Relaxed structures: Fm-3m LiCl(100) on I-42d AgInSe2(110)

8 cells of LiCl(100) on 2 of AgInSe2(110), with [01-1] along [1-11]; the film is strained by +2.8% and −3.9% in the plane and +0.7% along its normal. The learned potential PET-MAD placed the film on the substrate, for up to three pairs of terminations. DFT then relaxed up to 6 Å on each side of the interface, with the rest of the substrate held and the rest of the film rigid, and the same atoms of each slab alone.

The interface (22 Ag, 64 Cl, 22 In, 64 Li and 44 Se atoms), relaxed in r2SCAN+rVV10:
216
Lattice="7.312 0 0 2.9604 13.9615 0 0 0 57.6" pbc="T T F"
Se 2.698 6.185 7.197
Se 7.834 13.165 7.197
Se 7.332 2.693 7.745
Se 5.156 9.674 7.745
In 6.842 0.235 8.326
In 4.666 7.216 8.326
Ag 2.326 3.939 8.37
Ag 7.462 10.92 8.37
Ag 1.826 6.789 9.575
Ag 6.963 13.77 9.575
In 6.206 3.61 9.878
Se 6.456 6.192 9.869
In 4.03 10.591 9.878
Se 4.28 13.173 9.869
Se 3.831 2.529 9.952
Se 8.967 9.51 9.952
Ag 7.294 0.004 12.024
Se 7.407 2.654 12
In 2.56 3.462 12.021
Se 2.64 6.073 12.015
Ag 5.119 6.985 12.024
Se 5.231 9.635 12
In 7.696 10.443 12.021
Se 7.776 13.054 12.015
In 3.656 0 14.185
Se 3.74 2.599 14.162
Ag 6.224 3.49 14.185
Se 6.336 6.127 14.208
In 1.48 6.981 14.185
Se 8.877 9.58 14.162
Ag 4.048 10.471 14.185
Se 4.16 13.107 14.208
Se 2.68 6.127 16.329
Se 7.816 13.107 16.329
In 0 0 16.352
Se 7.396 2.599 16.375
Ag 2.568 3.49 16.352
In 5.136 6.981 16.352
Se 5.221 9.58 16.375
Ag 7.704 10.471 16.352
Ag 3.656 0 18.518
Se 3.768 2.636 18.541
In 6.224 3.49 18.518
Se 6.309 6.09 18.495
Ag 1.48 6.981 18.518
Se 8.904 9.617 18.541
In 4.048 10.471 18.518
Se 4.133 13.07 18.495
Ag 0 0 20.685
Se 7.424 2.636 20.662
In 2.568 3.49 20.685
Se 2.653 6.09 20.708
Ag 5.136 6.981 20.685
Se 5.248 9.617 20.662
In 7.704 10.471 20.685
Se 7.789 13.07 20.708
Se 3.74 2.599 22.829
Se 8.877 9.58 22.829
In 3.656 0 22.852
Ag 6.224 3.49 22.852
Se 6.336 6.127 22.875
In 1.48 6.981 22.852
Ag 4.048 10.471 22.852
Se 4.16 13.107 22.875
Ag 2.503 3.593 24.946
Se 7.873 12.976 24.899
Se 7.373 2.578 25.033
Se 2.693 6.214 25.047
In 5.175 7.017 25.011
In 2.976 13.942 25.019
Se 5.215 9.615 25.06
Ag 7.772 10.287 25.146
Se 3.735 2.515 27.05
Se 6.528 6.06 27.031
In 6.136 3.49 27.143
Ag 6.804 13.742 27.095
In 4.067 10.482 27.245
Se 4.151 13.088 27.171
Se 8.931 9.576 27.398
Ag 1.795 6.895 27.483
Ag 6.626 0.085 28.682
In 2.255 3.748 28.725
Ag 4.795 7.019 28.674
In 7.509 10.829 29.176
Se 7.322 2.633 29.288
Se 5.255 9.542 29.337
Se 7.325 13.297 29.57
Se 2.727 5.981 29.721
Cl 8.541 10.689 31.747
Li 6.503 12.852 32.321
Cl 1.721 0.518 32.4
Cl 5.178 3.946 32.444
Li 7.073 2.261 32.529
Cl 1.536 3.934 32.528
Li 3.237 5.699 32.465
Cl 5.02 7.445 32.463
Li 3.186 9.121 32.49
Cl 4.85 11.004 32.521
Li 2.988 12.724 32.536
Cl 5.434 0.449 32.594
Li 6.955 5.665 32.604
Cl 8.628 7.441 32.556
Li 6.751 9.134 32.582
Li 3.476 2.224 32.682
Li 1.699 0.481 34.973
Li 5.377 0.473 35.026
Li 1.534 3.968 35.016
Li 5.182 3.972 34.987
Li 5.014 7.442 34.981
Li 8.693 7.434 34.992
Cl 3.078 9.229 35.019
Cl 6.778 9.23 35.03
Li 4.857 10.961 34.968
Cl 2.915 12.656 35.018
Cl 6.617 12.673 35.025
Cl 3.455 2.208 35.087
Cl 7.122 2.215 35.076
Cl 3.283 5.709 35.056
Cl 6.916 5.707 35.075
Li 8.485 10.954 35.206
Cl 1.712 0.472 37.601
Cl 5.368 0.472 37.601
Li 3.453 2.217 37.601
Li 7.109 2.217 37.601
Cl 1.538 3.963 37.601
Cl 5.194 3.963 37.601
Li 3.279 5.708 37.601
Li 6.935 5.708 37.601
Cl 5.02 7.453 37.601
Cl 8.676 7.453 37.601
Li 3.105 9.198 37.601
Li 6.761 9.198 37.601
Cl 4.846 10.943 37.601
Cl 8.502 10.943 37.601
Li 2.931 12.689 37.601
Li 6.587 12.689 37.601
Li 1.712 0.472 40.159
Li 5.368 0.472 40.159
Cl 3.453 2.217 40.159
Cl 7.109 2.217 40.159
Li 1.538 3.963 40.159
Li 5.194 3.963 40.159
Cl 3.279 5.708 40.159
Cl 6.935 5.708 40.159
Li 5.02 7.453 40.159
Li 8.676 7.453 40.159
Cl 3.105 9.198 40.159
Cl 6.761 9.198 40.159
Li 4.846 10.943 40.159
Li 8.502 10.943 40.159
Cl 2.931 12.689 40.159
Cl 6.587 12.689 40.159
Cl 1.712 0.472 42.717
Cl 5.368 0.472 42.717
Li 3.453 2.217 42.717
Li 7.109 2.217 42.717
Cl 1.538 3.963 42.717
Cl 5.194 3.963 42.717
Li 3.279 5.708 42.717
Li 6.935 5.708 42.717
Cl 5.02 7.453 42.717
Cl 8.676 7.453 42.717
Li 3.105 9.198 42.717
Li 6.761 9.198 42.717
Cl 4.846 10.943 42.717
Cl 8.502 10.943 42.717
Li 2.931 12.689 42.717
Li 6.587 12.689 42.717
Li 1.712 0.472 45.275
Li 5.368 0.472 45.275
Cl 3.453 2.217 45.275
Cl 7.109 2.217 45.275
Li 1.538 3.963 45.275
Li 5.194 3.963 45.275
Cl 3.279 5.708 45.275
Cl 6.935 5.708 45.275
Li 5.02 7.453 45.275
Li 8.676 7.453 45.275
Cl 3.105 9.198 45.275
Cl 6.761 9.198 45.275
Li 4.846 10.943 45.275
Li 8.502 10.943 45.275
Cl 2.931 12.689 45.275
Cl 6.587 12.689 45.275
Cl 1.712 0.47 47.804
Cl 5.368 0.47 47.804
Cl 1.538 3.961 47.804
Cl 5.194 3.961 47.804
Cl 5.02 7.451 47.804
Cl 8.676 7.451 47.804
Cl 4.846 10.942 47.804
Cl 8.502 10.942 47.804
Li 3.459 2.22 47.87
Li 7.115 2.22 47.87
Li 3.285 5.71 47.87
Li 6.941 5.71 47.87
Li 3.111 9.2 47.87
Li 6.767 9.2 47.87
Li 2.938 12.691 47.87
Li 6.594 12.691 47.87
Li 1.713 0.473 50.24
Li 5.369 0.473 50.24
Li 1.539 3.963 50.24
Li 5.195 3.963 50.24
Li 5.021 7.454 50.24
Li 8.677 7.454 50.24
Li 4.847 10.944 50.24
Li 8.503 10.944 50.24
Cl 3.455 2.213 50.422
Cl 7.111 2.213 50.422
Cl 3.282 5.704 50.422
Cl 6.938 5.704 50.422
Cl 3.108 9.194 50.422
Cl 6.764 9.194 50.422
Cl 2.934 12.684 50.422
Cl 6.59 12.684 50.422

The strained slab of Fm-3m LiCl(100) alone (64 Cl and 64 Li atoms), relaxed in r2SCAN+rVV10:
128
Lattice="7.312 0 0 2.9604 13.9615 0 0 0 32" pbc="T T F"
Cl 1.718 0.477 7.015
Cl 5.371 0.468 7.015
Cl 1.54 3.962 7.015
Cl 5.199 3.965 7.014
Cl 5.024 7.45 7.014
Cl 8.68 7.457 7.016
Cl 4.848 10.944 7.015
Cl 8.505 10.946 7.02
Li 3.451 2.223 7.204
Li 7.103 2.228 7.206
Li 3.279 5.716 7.207
Li 6.936 5.714 7.206
Li 3.1 9.205 7.208
Li 6.765 9.205 7.203
Li 2.933 12.695 7.208
Li 6.582 12.699 7.208
Li 8.502 10.95 9.55
Li 1.712 0.482 9.553
Li 5.368 0.48 9.552
Cl 3.456 2.222 9.633
Cl 7.113 2.219 9.632
Li 1.538 3.969 9.552
Li 5.195 3.971 9.555
Cl 3.284 5.71 9.633
Cl 6.939 5.711 9.632
Li 5.019 7.461 9.551
Li 8.674 7.459 9.555
Cl 3.108 9.201 9.632
Cl 6.764 9.2 9.633
Li 4.845 10.948 9.555
Cl 2.935 12.693 9.633
Cl 6.59 12.691 9.632
Cl 1.714 0.477 12.165
Cl 5.37 0.477 12.165
Li 3.455 2.222 12.165
Li 7.111 2.222 12.165
Cl 1.54 3.968 12.165
Cl 5.196 3.968 12.165
Li 3.281 5.713 12.165
Li 6.937 5.713 12.165
Cl 5.022 7.458 12.165
Cl 8.678 7.458 12.165
Li 3.107 9.203 12.165
Li 6.763 9.203 12.165
Cl 4.848 10.948 12.165
Cl 8.504 10.948 12.165
Li 2.933 12.694 12.165
Li 6.589 12.694 12.165
Li 1.714 0.477 14.723
Li 5.37 0.477 14.723
Cl 3.455 2.222 14.723
Cl 7.111 2.222 14.723
Li 1.54 3.968 14.723
Li 5.196 3.968 14.723
Cl 3.281 5.713 14.723
Cl 6.937 5.713 14.723
Li 5.022 7.458 14.723
Li 8.678 7.458 14.723
Cl 3.107 9.203 14.723
Cl 6.763 9.203 14.723
Li 4.848 10.948 14.723
Li 8.504 10.948 14.723
Cl 2.933 12.694 14.723
Cl 6.589 12.694 14.723
Cl 1.714 0.477 17.281
Cl 5.37 0.477 17.281
Li 3.455 2.222 17.281
Li 7.111 2.222 17.281
Cl 1.54 3.968 17.281
Cl 5.196 3.968 17.281
Li 3.281 5.713 17.281
Li 6.937 5.713 17.281
Cl 5.022 7.458 17.281
Cl 8.678 7.458 17.281
Li 3.107 9.203 17.281
Li 6.763 9.203 17.281
Cl 4.848 10.948 17.281
Cl 8.504 10.948 17.281
Li 2.933 12.694 17.281
Li 6.589 12.694 17.281
Li 1.714 0.477 19.839
Li 5.37 0.477 19.839
Cl 3.455 2.222 19.839
Cl 7.111 2.222 19.839
Li 1.54 3.968 19.839
Li 5.196 3.968 19.839
Cl 3.281 5.713 19.839
Cl 6.937 5.713 19.839
Li 5.022 7.458 19.839
Li 8.678 7.458 19.839
Cl 3.107 9.203 19.839
Cl 6.763 9.203 19.839
Li 4.848 10.948 19.839
Li 8.504 10.948 19.839
Cl 2.933 12.694 19.839
Cl 6.589 12.694 19.839
Cl 1.714 0.475 22.369
Cl 5.37 0.475 22.369
Li 3.461 2.225 22.434
Li 7.117 2.225 22.434
Cl 1.54 3.966 22.369
Cl 5.196 3.966 22.369
Li 3.288 5.715 22.434
Li 6.943 5.715 22.434
Cl 5.022 7.456 22.369
Cl 8.678 7.456 22.369
Li 3.114 9.205 22.434
Li 6.77 9.205 22.434
Cl 4.848 10.947 22.369
Cl 8.504 10.947 22.369
Li 2.94 12.696 22.434
Li 6.596 12.696 22.434
Li 1.715 0.478 24.804
Li 5.371 0.478 24.804
Li 1.541 3.968 24.804
Li 5.197 3.968 24.804
Li 5.023 7.459 24.804
Li 8.679 7.459 24.804
Li 4.849 10.949 24.804
Li 8.505 10.949 24.804
Cl 3.458 2.218 24.986
Cl 7.114 2.218 24.986
Cl 3.284 5.709 24.986
Cl 6.94 5.709 24.986
Cl 3.11 9.199 24.986
Cl 6.766 9.199 24.986
Cl 2.936 12.69 24.986
Cl 6.592 12.69 24.986
